Relaxed structures from a DFT study of interstitial H in amorphous In-Ga-Zn oxide (In:Ga:Zn = 2:1:2)

They can include metastable forms and reference structures, such as a clean host or a free molecule. Learned potentials proposed many of the starting structures, and made any amorphous part.

A periodic cell (Ga14HIn28O91Zn28, charge +1), relaxed in HSE06:
162
Lattice="12.817 0 0 0 12.817 0 0 0 12.817" pbc="T T T"
Zn 8.323 7.958 0.045
In 3.541 1.687 0.138
O 2.171 5.908 0.142
Ga 3.219 7.444 0.118
O 2.333 9.002 0.141
Ga 0.702 12.713 0.138
O 5.849 8.928 0.38
O 8.867 9.645 0.743
Zn 10.667 10.95 0.661
O 7.043 11.76 0.657
O 7.622 6.277 0.794
O 11.945 9.448 0.932
O 2.402 3.268 0.955
O 11.952 12.447 0.964
O 2.197 0.389 1.107
O 12.243 2.776 1.179
Zn 10.95 7.782 1.189
O 4.15 11.123 1.259
O 9.155 1.391 1.383
Zn 11.034 4.366 1.378
O 12.03 6.085 1.417
Zn 5.867 7.233 1.426
Ga 5.852 10.469 1.377
O 5.17 1.771 1.614
Zn 11.144 1.183 1.665
Zn 2.983 5.076 1.785
O 3.941 7.083 1.808
Zn 8.265 12.441 1.999
H 5.327 0.942 2.079
Ga 1.044 2.953 2.087
Ga 2.911 11.957 2.302
Zn 0.107 9.646 2.582
O 9.752 11.223 2.558
O 9.702 7.835 2.663
Ga 8.851 9.545 2.714
O 7.296 3.745 2.834
In 8.206 5.738 2.804
O 7.013 10.081 2.753
O 1.341 11.172 2.796
Ga 5.596 3.117 2.865
O 4.466 4.529 2.862
O 9.903 4.235 2.95
O 1.293 4.659 3.04
O 1.173 8.127 3.011
In 0.228 6.397 3.225
O 6.477 7.055 3.314
Zn 3.076 8.272 3.293
In 8.78 2.297 3.353
O 7.644 0.462 3.619
O 10.681 1.197 3.582
O 1.289 2.001 3.648
O 4.238 9.665 3.943
O 3.493 12.608 3.886
In 10.683 11.981 4.248
In 4.938 5.932 4.295
O 12.084 10.289 4.349
In 6.244 9.115 4.361
Zn 12.307 1.719 4.524
O 5.344 2.302 4.486
Ga 0.777 11.487 4.493
Zn 10.177 7.673 4.615
O 8.751 9.231 4.681
In 3.382 1.654 4.772
Zn 1.146 3.824 4.818
O 8.941 6.1 4.779
O 11.748 6.153 4.789
O 3.319 6.99 4.817
In 10.312 4.493 5.028
Ga 7.423 12.341 5.188
O 12.499 12.767 5.215
O 8.755 2.966 5.422
O 12.146 3.396 5.435
In 3.849 11.11 5.437
O 6.141 11.024 5.526
Zn 6.715 3.204 5.639
O 6.286 5.179 5.64
O 9.203 11.927 5.696
O 2.661 3.288 5.766
O 1.719 10.752 5.844
Zn 7.572 6.736 5.919
O 6.218 8.09 6.116
O 3.81 0.304 6.442
O 10.975 8.265 6.39
O 7.25 0.785 6.539
In 0.031 9.535 6.495
In 9.582 9.961 6.491
O 0.972 7.697 6.626
In 3.066 7.601 6.785
In 12.156 6.435 6.895
O 3.861 9.625 7.12
In 9.037 1.596 7.153
O 11.049 1.633 7.173
O 10.68 4.802 7.183
O 11.378 10.889 7.228
Zn 12.038 12.755 7.236
O 5.888 3.138 7.426
Ga 11.923 3.261 7.45
O 3.852 5.785 7.448
In 5.449 1.075 7.506
O 0.592 4.548 7.509
In 5.99 9.697 7.469
In 2.675 4.074 7.679
In 5.87 5.239 7.723
Zn 2.506 0.678 7.846
O 7.814 6.3 7.859
O 8.116 9.918 7.97
O 0.68 0.652 8.22
O 5.774 11.684 8.289
O 3.405 2.312 8.492
In 9.155 4.877 8.595
O 8.577 2.971 8.671
O 0.643 9.722 8.8
In 2.802 9.974 8.95
O 2.754 7.854 9.006
Zn 7.65 11.589 9.021
O 12.307 6.462 9.095
O 6.079 8.326 9.089
Zn 11.479 10.201 9.126
O 8.929 0.222 9.19
In 8.186 8.087 9.237
O 2.825 12.06 9.275
O 11.994 3.378 9.368
O 10.228 8.769 9.43
Ga 0.358 4.826 9.526
Zn 0.889 7.852 9.51
O 5.845 1.261 9.578
O 2.222 4.907 9.729
O 5.336 5.009 9.685
Zn 3.774 6.285 9.818
Zn 7.757 1.739 9.886
In 4.809 3.044 9.868
O 11.67 11.923 9.953
In 0.85 12.5 10.044
In 4.854 12.122 10.127
O 9.171 6.097 10.228
In 10.966 7.282 10.596
Ga 10.163 12.717 10.577
O 4.107 10.184 10.699
O 6.897 11.525 10.865
In 5.578 8.717 11.069
O 7.747 8.879 11.21
In 12.085 2.707 11.423
O 0.071 7.781 11.369
O 10.407 1.514 11.47
O 0.201 4.561 11.487
O 4.336 7.13 11.519
O 0.687 1.168 11.564
O 3.814 3.167 11.598
Zn 2.307 4.327 11.748
O 7.497 1.91 11.783
O 1.251 11.277 11.865
O 9.618 11.557 11.885
O 4.552 0.191 11.958
Ga 8.041 10.632 12.088
Zn 6.47 0.348 12.227
Zn 8.9 5.506 12.163
O 10.096 7.079 12.444
Zn 0.549 9.408 12.396
Zn 3.181 10.653 12.395
Ga 9.074 2.251 12.582
Zn 0.293 6.214 12.608
O 9.838 3.922 12.654

A periodic cell (Ga14HIn28O91Zn28, charge +1), relaxed in r2SCAN:
162
Lattice="12.817 0 0 0 12.817 0 0 0 12.817" pbc="T T T"
Zn 6.281 0.759 0.017
O 2.183 5.961 0.138
Ga 3.25 7.493 0.113
Zn 8.37 7.916 0.107
Ga 0.689 12.77 0.133
In 3.537 1.721 0.187
O 2.312 9.016 0.242
O 5.843 8.984 0.419
Zn 10.67 10.977 0.647
O 7.034 11.827 0.613
O 8.841 9.649 0.749
O 2.417 3.377 0.828
O 7.617 6.246 0.803
O 11.932 9.465 0.885
O 11.913 12.499 0.915
O 12.282 2.799 1.146
O 2.13 0.524 1.168
Zn 10.982 7.797 1.21
O 5.268 1.887 1.339
O 4.146 11.187 1.302
O 9.173 1.4 1.384
Zn 11.056 4.385 1.374
Zn 5.886 7.289 1.442
Ga 5.86 10.546 1.396
O 12.053 6.101 1.456
Zn 11.16 1.231 1.673
Zn 3.031 5.152 1.794
O 3.949 7.095 1.826
Ga 1.096 2.997 2.033
Zn 8.293 12.442 1.961
Ga 2.869 12.018 2.268
Zn 0.11 9.657 2.517
O 9.779 11.241 2.545
O 1.279 11.192 2.626
Ga 5.579 3.001 2.744
O 9.717 7.879 2.659
Ga 8.854 9.584 2.716
In 8.168 5.663 2.801
O 7.021 10.16 2.772
O 7.272 3.704 2.881
O 9.918 4.216 2.94
O 4.451 4.46 2.873
O 1.352 4.692 3.008
O 1.163 8.204 3.181
In 0.267 6.422 3.255
O 6.471 7.036 3.324
Zn 3.093 8.287 3.314
In 8.783 2.288 3.375
O 7.714 0.429 3.607
O 10.726 1.233 3.592
O 1.337 2.074 3.615
O 4.279 9.663 3.943
O 3.025 12.543 4.027
O 12.109 10.345 4.244
In 10.742 12.012 4.233
In 4.928 5.871 4.303
O 5.327 2.216 4.418
In 6.298 9.094 4.364
Ga 0.984 11.637 4.383
Zn 12.369 1.743 4.513
Zn 10.148 7.648 4.566
O 8.686 9.245 4.677
In 3.363 1.668 4.795
Zn 1.182 3.869 4.795
O 8.937 6.079 4.758
O 11.768 6.131 4.804
O 3.296 6.962 4.824
In 10.324 4.472 5.032
Ga 7.464 12.311 5.156
O 12.602 12.788 5.182
O 12.194 3.399 5.446
O 8.761 2.96 5.455
O 6.161 11.026 5.544
In 3.849 11.072 5.467
Zn 6.65 3.101 5.652
O 6.293 5.097 5.654
O 1.726 10.662 5.733
O 9.252 11.949 5.725
O 2.671 3.328 5.792
Zn 7.58 6.692 5.908
O 6.197 8.017 6.116
In 12.787 9.497 6.103
O 10.94 8.247 6.286
O 7.261 0.845 6.434
O 3.825 0.296 6.454
In 9.596 9.954 6.486
O 0.935 7.779 6.726
In 3.046 7.625 6.793
In 12.139 6.451 6.919
O 3.88 9.631 7.133
In 9.078 1.543 7.154
O 11.102 1.597 7.184
O 10.68 4.781 7.185
O 11.477 10.818 7.174
Zn 12.102 12.702 7.205
Ga 11.947 3.256 7.443
In 5.53 0.864 7.513
O 5.714 3.078 7.478
O 0.582 4.598 7.529
O 3.857 5.813 7.489
In 6.007 9.643 7.474
In 2.649 4.114 7.711
In 5.878 5.285 7.724
O 7.846 6.247 7.849
Zn 2.548 0.679 7.903
O 8.13 9.841 7.952
O 0.719 0.543 8.23
O 5.815 11.641 8.314
In 9.175 4.795 8.628
O 3.204 2.361 8.663
O 8.498 2.902 8.676
O 2.753 7.879 9.003
In 2.882 10.004 9.014
O 12.31 6.531 9.103
O 6.073 8.256 9.084
Zn 11.554 10.157 9.078
Zn 7.696 11.45 9.058
O 8.885 0.154 9.19
In 8.205 8.009 9.245
O 0.754 9.931 9.268
O 2.951 12.105 9.318
O 11.97 3.417 9.362
O 10.266 8.749 9.371
Ga 0.327 4.886 9.541
O 5.872 1.196 9.586
In 4.962 3.045 9.633
Zn 0.903 7.933 9.561
O 5.359 5.03 9.726
O 2.194 5.008 9.775
Zn 3.785 6.346 9.837
O 11.628 11.901 9.904
Zn 7.778 1.65 9.965
In 0.866 12.297 10.027
O 9.196 6.057 10.241
In 4.962 12.105 10.263
H 2.886 2.45 10.515
In 10.967 7.303 10.625
Ga 10.159 12.692 10.569
O 4.101 10.175 10.785
O 6.825 11.097 10.781
In 5.672 8.786 11.079
O 3.431 2.893 11.207
O 7.834 8.711 11.238
O 10.365 1.522 11.411
In 12.081 2.692 11.405
O 0.081 7.79 11.406
O 0.687 1.144 11.494
O 0.146 4.6 11.501
O 4.38 7.179 11.527
O 7.47 1.946 11.83
Zn 2.208 4.403 11.755
O 9.585 11.566 11.895
O 4.567 0.228 12.029
O 1.289 11.299 11.956
Ga 8.023 10.616 12.112
Zn 8.909 5.491 12.167
Zn 0.563 9.447 12.358
O 10.136 7.033 12.489
Zn 3.186 10.645 12.456
Ga 9.082 2.259 12.58
Zn 0.285 6.256 12.638
O 9.878 3.919 12.652

A periodic cell (Ga14HIn28O91Zn28, charge +1), relaxed in HSE06:
162
Lattice="12.817 0 0 0 12.817 0 0 0 12.817" pbc="T T T"
Zn 6.288 0.773 0.014
O 2.187 5.944 0.123
Ga 3.252 7.472 0.105
Zn 8.365 7.932 0.104
Ga 0.703 12.757 0.131
In 3.542 1.717 0.188
O 2.313 8.991 0.214
O 5.846 8.986 0.419
O 7.031 11.838 0.631
Zn 10.683 10.979 0.658
O 2.418 3.361 0.838
O 7.62 6.26 0.824
O 8.827 9.661 0.753
O 11.944 9.464 0.89
O 11.934 12.501 0.924
O 2.151 0.505 1.156
O 12.281 2.806 1.177
Zn 10.977 7.798 1.188
O 5.266 1.91 1.329
O 4.149 11.181 1.307
O 9.177 1.413 1.387
Zn 11.042 4.374 1.372
O 12.046 6.097 1.44
Ga 5.865 10.548 1.393
Zn 5.883 7.292 1.451
Zn 11.165 1.232 1.667
Zn 3.031 5.14 1.791
O 3.943 7.091 1.817
Ga 1.093 3.006 2.04
Zn 8.298 12.453 1.973
Ga 2.885 12.023 2.282
Zn 0.134 9.656 2.518
O 9.778 11.242 2.549
O 1.303 11.192 2.647
Ga 5.572 3.007 2.741
O 9.744 7.912 2.656
Ga 8.854 9.587 2.72
In 8.144 5.643 2.806
O 7.016 10.144 2.773
O 7.269 3.693 2.902
O 4.467 4.478 2.871
O 9.904 4.218 2.951
O 1.347 4.701 3.012
In 0.241 6.412 3.236
O 1.156 8.174 3.167
O 6.464 7.032 3.335
Zn 3.087 8.277 3.328
In 8.791 2.287 3.378
O 7.723 0.44 3.623
O 10.719 1.22 3.589
O 1.331 2.079 3.616
O 4.27 9.664 3.965
O 3.057 12.554 4.035
O 12.124 10.353 4.249
In 10.745 12.007 4.224
In 4.927 5.883 4.296
O 5.311 2.224 4.41
In 6.287 9.113 4.371
Ga 0.968 11.623 4.391
Zn 12.361 1.741 4.5
Zn 10.132 7.652 4.561
O 8.924 6.08 4.747
O 8.687 9.238 4.678
In 3.372 1.659 4.824
Zn 1.177 3.856 4.791
O 11.773 6.126 4.803
O 3.321 6.974 4.848
In 10.317 4.488 5.026
Ga 7.487 12.304 5.162
O 12.594 12.786 5.175
O 12.175 3.4 5.438
O 8.757 2.973 5.452
O 6.161 11.041 5.545
In 3.842 11.071 5.474
Zn 6.633 3.119 5.631
O 6.267 5.109 5.659
O 1.724 10.665 5.735
O 9.267 11.906 5.693
O 2.653 3.305 5.804
Zn 7.563 6.694 5.908
O 6.213 8.052 6.114
In 12.785 9.503 6.109
O 10.948 8.248 6.278
O 3.839 0.295 6.475
O 7.305 0.813 6.465
In 9.597 9.942 6.479
O 0.933 7.791 6.724
In 3.043 7.632 6.805
In 12.144 6.461 6.907
O 3.881 9.635 7.144
In 9.077 1.602 7.16
O 11.092 1.61 7.187
O 10.669 4.795 7.182
O 11.475 10.807 7.175
Zn 12.098 12.709 7.196
Ga 11.937 3.275 7.419
In 5.561 0.841 7.504
O 5.715 3.058 7.463
O 0.576 4.619 7.504
O 3.848 5.813 7.491
In 6.013 9.654 7.478
In 2.631 4.128 7.699
In 5.86 5.258 7.718
Zn 2.56 0.674 7.939
O 7.809 6.247 7.853
O 8.14 9.848 7.947
O 0.729 0.476 8.239
O 5.826 11.638 8.326
In 9.153 4.825 8.606
O 3.168 2.388 8.664
O 8.507 2.93 8.683
O 2.752 7.886 8.999
In 2.896 10 9.026
O 12.304 6.527 9.093
O 6.086 8.292 9.092
Zn 11.549 10.164 9.078
Zn 7.709 11.457 9.064
O 8.893 0.166 9.219
O 12.012 3.4 9.33
In 8.199 8.03 9.251
O 0.768 9.933 9.284
O 2.965 12.091 9.339
O 10.259 8.746 9.373
Ga 0.326 4.89 9.525
O 5.864 1.203 9.569
In 4.931 3.025 9.613
Zn 0.901 7.933 9.56
O 5.344 4.996 9.708
O 2.183 5.015 9.764
Zn 3.783 6.34 9.832
O 11.624 11.888 9.941
Zn 7.773 1.657 9.96
In 0.865 12.253 10.03
O 9.196 6.065 10.221
In 4.974 12.102 10.271
H 2.876 2.438 10.511
In 10.959 7.302 10.61
Ga 10.161 12.699 10.59
O 4.119 10.175 10.788
O 6.841 11.124 10.793
In 5.673 8.782 11.086
O 3.415 2.876 11.204
O 7.821 8.72 11.236
In 12.116 2.654 11.338
O 10.386 1.537 11.422
O 0.064 7.768 11.398
O 0.693 1.117 11.484
O 0.143 4.565 11.482
O 4.385 7.178 11.519
Zn 2.203 4.387 11.744
O 7.489 1.945 11.827
O 9.586 11.582 11.918
O 4.583 0.253 12.014
O 1.292 11.287 11.958
Ga 8.023 10.637 12.126
Zn 8.897 5.506 12.159
Zn 0.56 9.427 12.355
O 10.123 7.049 12.464
Zn 3.186 10.624 12.462
Ga 9.09 2.27 12.583
Zn 0.286 6.227 12.623
O 9.834 3.939 12.677

A periodic cell (Ga14HIn28O91Zn28, charge +1), relaxed in r2SCAN:
162
Lattice="12.817 0 0 0 12.817 0 0 0 12.817" pbc="T T T"
Zn 6.221 0.751 0.042
O 2.175 5.96 0.132
Ga 3.247 7.477 0.119
Zn 8.361 7.882 0.12
Ga 0.709 12.756 0.149
In 3.537 1.799 0.155
O 2.361 9.037 0.162
O 5.829 8.967 0.411
O 7.016 11.806 0.569
O 8.838 9.612 0.748
Zn 10.706 10.985 0.674
O 7.588 6.226 0.809
O 2.319 3.361 0.878
O 11.946 9.456 0.86
O 11.952 12.489 0.976
O 2.175 0.517 1.125
O 12.224 2.801 1.141
Zn 10.99 7.791 1.181
O 4.17 11.199 1.296
O 9.149 1.377 1.385
O 5.223 1.768 1.409
Zn 11.011 4.396 1.362
O 12.048 6.088 1.433
Zn 5.864 7.269 1.436
Ga 5.866 10.529 1.383
Zn 11.135 1.224 1.659
Zn 2.999 5.093 1.761
O 3.93 7.097 1.839
Zn 8.254 12.423 1.956
Ga 1.022 2.994 2.067
Ga 2.898 12.043 2.258
Zn 0.117 9.673 2.491
O 9.759 11.229 2.523
O 9.746 7.88 2.645
O 1.309 11.193 2.599
Ga 5.543 2.962 2.746
Ga 8.852 9.562 2.711
O 4.439 4.446 2.844
In 8.122 5.63 2.809
O 7.021 10.161 2.76
O 7.238 3.668 2.899
O 9.884 4.209 2.936
O 1.318 4.686 3.039
In 0.255 6.425 3.229
O 1.145 8.21 3.171
O 6.449 7.041 3.316
Zn 3.074 8.31 3.315
In 8.77 2.264 3.371
O 7.698 0.41 3.615
O 10.706 1.224 3.585
O 1.286 2.054 3.631
O 4.255 9.685 3.953
O 3.01 12.554 4.029
O 12.101 10.342 4.201
In 10.736 12.002 4.198
In 4.873 5.885 4.266
O 5.3 2.199 4.428
In 6.273 9.104 4.351
Ga 1.001 11.653 4.352
Zn 12.333 1.734 4.525
Zn 10.154 7.611 4.538
O 8.655 9.2 4.654
In 3.334 1.669 4.807
Zn 1.138 3.875 4.816
O 8.911 6.076 4.752
O 11.771 6.116 4.794
O 3.267 6.997 4.827
In 10.303 4.475 5.024
Ga 7.462 12.3 5.176
O 12.592 12.77 5.162
O 8.747 2.955 5.445
O 12.154 3.391 5.449
O 6.143 11.019 5.542
In 3.839 11.095 5.485
Zn 6.659 3.153 5.574
O 6.27 5.141 5.594
O 1.725 10.642 5.685
O 9.259 11.897 5.688
O 2.641 3.33 5.784
Zn 7.535 6.731 5.878
In 12.795 9.477 6.035
O 6.143 8.05 6.113
O 10.951 8.225 6.248
In 9.603 9.914 6.428
O 3.781 0.293 6.498
O 7.281 0.764 6.505
In 3.055 7.658 6.804
O 0.935 7.801 6.781
In 12.152 6.44 6.911
O 11.487 10.774 7.143
In 9.059 1.576 7.169
O 11.094 1.585 7.177
O 10.671 4.787 7.182
O 3.844 9.697 7.209
Zn 12.057 12.677 7.157
O 5.825 3.096 7.381
Ga 11.926 3.258 7.436
O 3.863 5.839 7.446
In 5.491 0.994 7.505
O 0.578 4.602 7.498
In 6.002 9.678 7.467
In 2.664 4.15 7.69
In 5.87 5.221 7.678
O 7.821 6.283 7.815
Zn 2.489 0.795 7.92
O 8.148 9.828 7.905
O 0.719 0.375 8.205
O 5.844 11.682 8.295
O 3.327 2.389 8.545
In 9.138 4.842 8.59
O 8.549 2.934 8.698
Zn 7.796 11.482 8.912
O 2.757 7.868 9.039
Zn 11.511 10.111 9.02
O 12.314 6.508 9.103
O 6.066 8.307 9.082
In 2.918 9.975 9.116
O 8.878 0.22 9.191
In 8.189 8.013 9.232
O 12.028 3.369 9.344
O 0.803 9.99 9.32
O 10.261 8.706 9.356
Ga 0.348 4.861 9.53
O 2.942 12.293 9.524
O 5.872 1.267 9.574
Zn 0.901 7.914 9.557
O 2.213 4.99 9.732
O 5.367 5.032 9.661
In 4.83 3.056 9.845
Zn 3.818 6.316 9.826
O 11.494 11.848 9.846
Zn 7.752 1.729 9.958
In 0.689 12.222 10.034
O 9.164 6.063 10.23
In 5.271 12.108 10.288
H 3.069 12.717 10.399
In 10.959 7.267 10.622
Ga 10.101 12.71 10.591
O 7.031 11.1 10.7
O 4.2 10.256 10.764
In 5.679 8.732 11.09
O 7.831 8.674 11.245
O 10.365 1.53 11.43
In 12.099 2.683 11.408
O 0.074 7.78 11.393
O 0.625 1.077 11.473
O 0.177 4.579 11.478
O 4.375 7.163 11.525
O 3.815 3.24 11.563
Zn 2.302 4.386 11.721
O 7.448 1.894 11.844
O 4.483 0.207 11.94
O 1.291 11.293 11.941
O 9.618 11.587 11.954
Zn 8.863 5.481 12.144
Ga 8.081 10.589 12.117
Zn 0.585 9.428 12.348
Zn 3.223 10.695 12.443
O 10.125 7.002 12.483
Ga 9.056 2.247 12.587
Zn 0.289 6.217 12.614
O 9.815 3.92 12.662

A periodic cell (Ga14HIn28O91Zn28, charge +1), relaxed in HSE06:
162
Lattice="12.817 0 0 0 12.817 0 0 0 12.817" pbc="T T T"
Zn 6.234 0.764 0.031
O 2.175 5.945 0.12
Ga 3.25 7.455 0.105
Zn 8.356 7.899 0.112
O 2.364 9.011 0.123
Ga 0.718 12.752 0.144
In 3.541 1.793 0.176
O 5.827 8.973 0.407
O 7.016 11.818 0.586
O 8.824 9.626 0.75
Zn 10.716 10.987 0.681
O 7.594 6.239 0.828
O 2.327 3.346 0.909
O 11.957 9.458 0.866
O 11.967 12.494 0.975
O 2.191 0.494 1.115
O 12.224 2.81 1.176
Zn 10.983 7.794 1.163
O 4.169 11.193 1.298
O 9.152 1.392 1.387
O 5.237 1.798 1.391
Zn 10.999 4.386 1.363
O 12.039 6.085 1.423
Zn 5.862 7.275 1.441
Ga 5.87 10.532 1.379
Zn 11.141 1.226 1.655
Zn 2.996 5.088 1.762
O 3.926 7.097 1.826
Zn 8.262 12.432 1.97
Ga 1.016 3.009 2.084
Ga 2.904 12.037 2.271
Zn 0.132 9.669 2.501
O 9.761 11.229 2.526
O 9.77 7.911 2.643
O 1.323 11.19 2.619
Ga 5.535 2.973 2.74
Ga 8.853 9.567 2.714
O 4.458 4.471 2.839
In 8.1 5.617 2.816
O 7.016 10.149 2.76
O 7.232 3.662 2.946
O 9.867 4.213 2.945
O 1.311 4.7 3.051
O 1.142 8.18 3.15
In 0.226 6.418 3.218
O 6.446 7.043 3.322
Zn 3.069 8.302 3.327
In 8.783 2.262 3.372
O 7.708 0.421 3.63
O 10.702 1.207 3.582
O 1.278 2.062 3.639
O 4.249 9.689 3.971
O 3.017 12.558 4.04
O 12.118 10.347 4.213
In 10.748 11.993 4.189
In 4.878 5.903 4.255
O 5.274 2.199 4.406
In 6.265 9.123 4.356
Ga 0.998 11.647 4.363
Zn 12.323 1.732 4.518
Zn 10.134 7.616 4.537
O 8.895 6.077 4.746
O 8.657 9.194 4.655
In 3.338 1.657 4.836
Zn 1.133 3.862 4.817
O 11.765 6.117 4.793
O 3.296 7.008 4.848
In 10.295 4.491 5.018
Ga 7.489 12.289 5.178
O 12.588 12.768 5.159
O 8.754 2.962 5.438
O 12.133 3.395 5.441
Zn 6.654 3.175 5.517
O 6.144 11.032 5.542
In 3.834 11.091 5.494
O 6.244 5.155 5.597
O 1.725 10.644 5.694
O 9.276 11.853 5.651
O 2.611 3.292 5.809
Zn 7.517 6.727 5.89
In 12.793 9.487 6.05
O 6.163 8.087 6.111
O 10.957 8.231 6.245
In 9.604 9.904 6.424
O 3.804 0.29 6.513
O 7.338 0.712 6.543
In 3.053 7.654 6.814
O 0.935 7.806 6.762
In 12.153 6.452 6.9
O 11.485 10.77 7.15
In 9.061 1.628 7.17
O 11.088 1.597 7.182
O 10.659 4.803 7.179
O 3.848 9.695 7.218
Zn 12.066 12.688 7.154
O 5.846 3.057 7.318
Ga 11.914 3.279 7.414
In 5.533 0.974 7.488
O 0.568 4.622 7.478
O 3.858 5.831 7.452
In 6.009 9.689 7.468
In 2.644 4.161 7.687
In 5.853 5.159 7.671
O 7.78 6.27 7.828
O 8.158 9.837 7.902
Zn 2.509 0.794 7.95
O 0.741 0.323 8.211
O 5.851 11.68 8.305
O 3.301 2.418 8.549
In 9.123 4.866 8.576
O 8.554 2.96 8.699
Zn 7.805 11.494 8.916
O 2.757 7.866 9.029
Zn 11.495 10.124 9.024
O 12.306 6.51 9.093
O 6.077 8.341 9.088
In 2.93 9.962 9.119
O 8.893 0.23 9.214
In 8.18 8.029 9.236
O 12.051 3.364 9.316
O 0.823 9.983 9.33
O 10.249 8.706 9.359
Ga 0.34 4.869 9.516
O 2.956 12.29 9.546
O 5.865 1.274 9.555
O 5.345 4.971 9.641
Zn 0.902 7.912 9.563
O 2.195 4.995 9.724
Zn 3.821 6.3 9.814
Zn 7.751 1.732 9.948
In 4.787 3.019 9.866
O 11.502 11.84 9.884
In 0.697 12.193 10.036
O 9.167 6.072 10.213
In 5.277 12.107 10.288
H 3.079 12.711 10.418
In 10.951 7.271 10.608
Ga 10.107 12.716 10.608
O 7.044 11.139 10.713
O 4.21 10.253 10.757
In 5.675 8.729 11.093
O 7.814 8.688 11.24
In 12.121 2.655 11.346
O 10.382 1.542 11.439
O 0.056 7.762 11.388
O 0.625 1.06 11.463
O 0.166 4.55 11.463
O 4.383 7.157 11.512
O 3.773 3.21 11.567
Zn 2.281 4.372 11.716
O 7.466 1.903 11.835
O 4.505 0.237 11.922
O 1.294 11.288 11.94
O 9.62 11.6 11.97
Zn 8.859 5.495 12.138
Ga 8.081 10.612 12.127
Zn 0.582 9.413 12.346
Zn 3.222 10.674 12.443
O 10.112 7.021 12.46
Ga 9.064 2.257 12.587
Zn 0.287 6.194 12.605
O 9.782 3.935 12.68

A periodic cell (Ga14HIn28O91Zn28, charge -1), relaxed in r2SCAN:
162
Lattice="12.817 0 0 0 12.817 0 0 0 12.817" pbc="T T T"
O 9.508 4.101 0.017
Zn 8.232 7.953 0.011
Ga 3.199 7.483 0.139
In 3.521 1.831 0.194
O 2.129 5.965 0.198
O 2.327 9.046 0.204
Ga 0.749 12.776 0.165
O 5.952 8.919 0.384
O 6.985 11.833 0.604
O 8.829 9.63 0.675
Zn 10.761 11.067 0.676
O 11.943 9.518 0.849
O 2.306 3.383 0.914
O 7.559 6.328 0.986
O 11.991 12.563 1.008
O 12.172 2.898 1.11
Zn 10.915 7.861 1.093
O 2.188 0.52 1.177
Zn 10.89 4.484 1.315
O 4.166 11.109 1.315
O 9.129 1.451 1.368
O 5.258 1.833 1.398
O 11.978 6.137 1.406
Ga 5.869 10.473 1.366
Zn 5.867 7.228 1.497
Zn 11.111 1.301 1.607
Zn 2.994 5.114 1.813
O 3.935 7.123 1.832
Zn 8.268 12.51 1.937
Ga 0.961 3.056 2.057
Ga 2.911 12.011 2.252
Zn 0.108 9.67 2.492
O 9.75 11.273 2.488
O 1.314 11.178 2.612
O 9.837 7.999 2.675
Ga 8.864 9.602 2.686
O 7.028 10.136 2.748
Ga 5.55 2.994 2.757
O 4.447 4.482 2.889
In 8.115 5.653 2.863
O 7.234 3.698 2.986
O 9.894 4.231 2.987
O 1.278 4.731 3.034
O 1.154 8.209 3.129
In 0.193 6.461 3.193
Zn 3.086 8.304 3.309
In 8.785 2.304 3.381
O 6.41 7.073 3.422
O 7.721 0.431 3.617
O 10.704 1.227 3.551
O 1.255 2.084 3.599
O 4.264 9.684 3.961
O 3.017 12.557 4.016
O 12.1 10.365 4.222
In 10.721 12.016 4.19
O 5.315 2.196 4.42
In 4.897 5.871 4.369
In 6.29 9.101 4.368
Ga 0.982 11.658 4.351
Zn 12.329 1.737 4.482
Zn 10.162 7.699 4.567
O 8.699 9.306 4.67
In 3.355 1.665 4.796
Zn 1.137 3.897 4.802
O 8.941 6.14 4.783
O 11.772 6.147 4.8
O 3.274 7.002 4.815
In 10.312 4.504 5.047
Ga 7.462 12.323 5.175
O 12.582 12.786 5.165
O 12.167 3.381 5.428
O 8.776 2.955 5.463
O 6.156 11.044 5.535
In 3.838 11.097 5.478
Zn 6.672 3.138 5.599
O 6.35 5.15 5.647
O 2.697 3.377 5.691
O 1.711 10.692 5.712
O 9.276 11.987 5.723
Zn 7.593 6.75 5.974
O 6.224 8.083 6.149
In 12.784 9.536 6.107
O 10.961 8.276 6.285
O 3.818 0.292 6.466
O 7.249 0.818 6.465
In 9.597 9.979 6.495
O 0.961 7.832 6.706
In 3.075 7.676 6.787
In 12.192 6.465 6.893
In 9.077 1.502 7.145
O 3.877 9.686 7.146
O 11.106 1.589 7.189
O 10.723 4.776 7.168
O 11.476 10.816 7.238
Zn 12.095 12.7 7.176
O 5.712 3.118 7.343
Ga 11.982 3.256 7.398
O 0.635 4.63 7.416
O 3.9 5.838 7.364
In 5.496 1 7.52
In 6.03 9.733 7.476
In 2.712 4.14 7.619
In 5.908 5.235 7.722
O 7.877 6.268 7.923
O 8.151 9.885 7.946
Zn 2.546 0.658 7.955
O 0.72 0.421 8.243
O 5.886 11.682 8.395
O 3.232 2.37 8.532
O 8.46 2.851 8.629
In 9.168 4.739 8.565
O 12.43 6.541 9.047
O 2.778 7.89 8.996
O 6.004 8.314 9.022
In 2.983 9.994 9.092
Zn 11.517 10.15 9.147
O 8.89 0.14 9.27
O 12.198 3.324 9.282
In 8.147 8.13 9.319
O 0.79 9.962 9.332
Zn 7.686 11.393 9.301
O 10.253 8.698 9.429
O 2.979 12.093 9.367
Ga 0.413 4.878 9.474
O 5.768 1.338 9.566
Zn 0.929 7.963 9.564
O 2.265 4.98 9.697
O 5.312 5.04 9.661
In 4.711 3.088 9.833
Zn 3.796 6.337 9.804
Zn 7.688 1.641 9.94
O 11.594 11.855 10.071
In 0.86 12.228 10.054
O 9.784 5.515 10.281
In 4.976 12.204 10.28
Ga 10.172 0.001 10.637
In 11.004 7.17 10.584
O 7.576 9.945 10.728
O 4.293 10.187 10.814
H 6.824 12.22 10.894
O 7.549 7.207 11.143
In 5.741 8.547 11.084
In 12.189 2.701 11.349
O 10.378 1.695 11.429
O 0.213 4.612 11.437
O 0.088 7.774 11.397
O 0.693 1.106 11.504
O 4.265 7.142 11.526
O 3.8 3.285 11.605
Zn 2.307 4.44 11.74
O 7.435 1.956 11.814
Zn 8.677 5.63 11.95
O 1.32 11.298 11.982
O 4.453 0.231 12.07
O 9.587 11.871 12.111
Ga 8.102 10.822 12.229
Zn 0.575 9.442 12.327
O 10.05 7.123 12.414
Zn 3.245 10.66 12.414
Ga 9.009 2.383 12.58
Zn 0.257 6.224 12.619
Zn 6.209 0.795 12.777
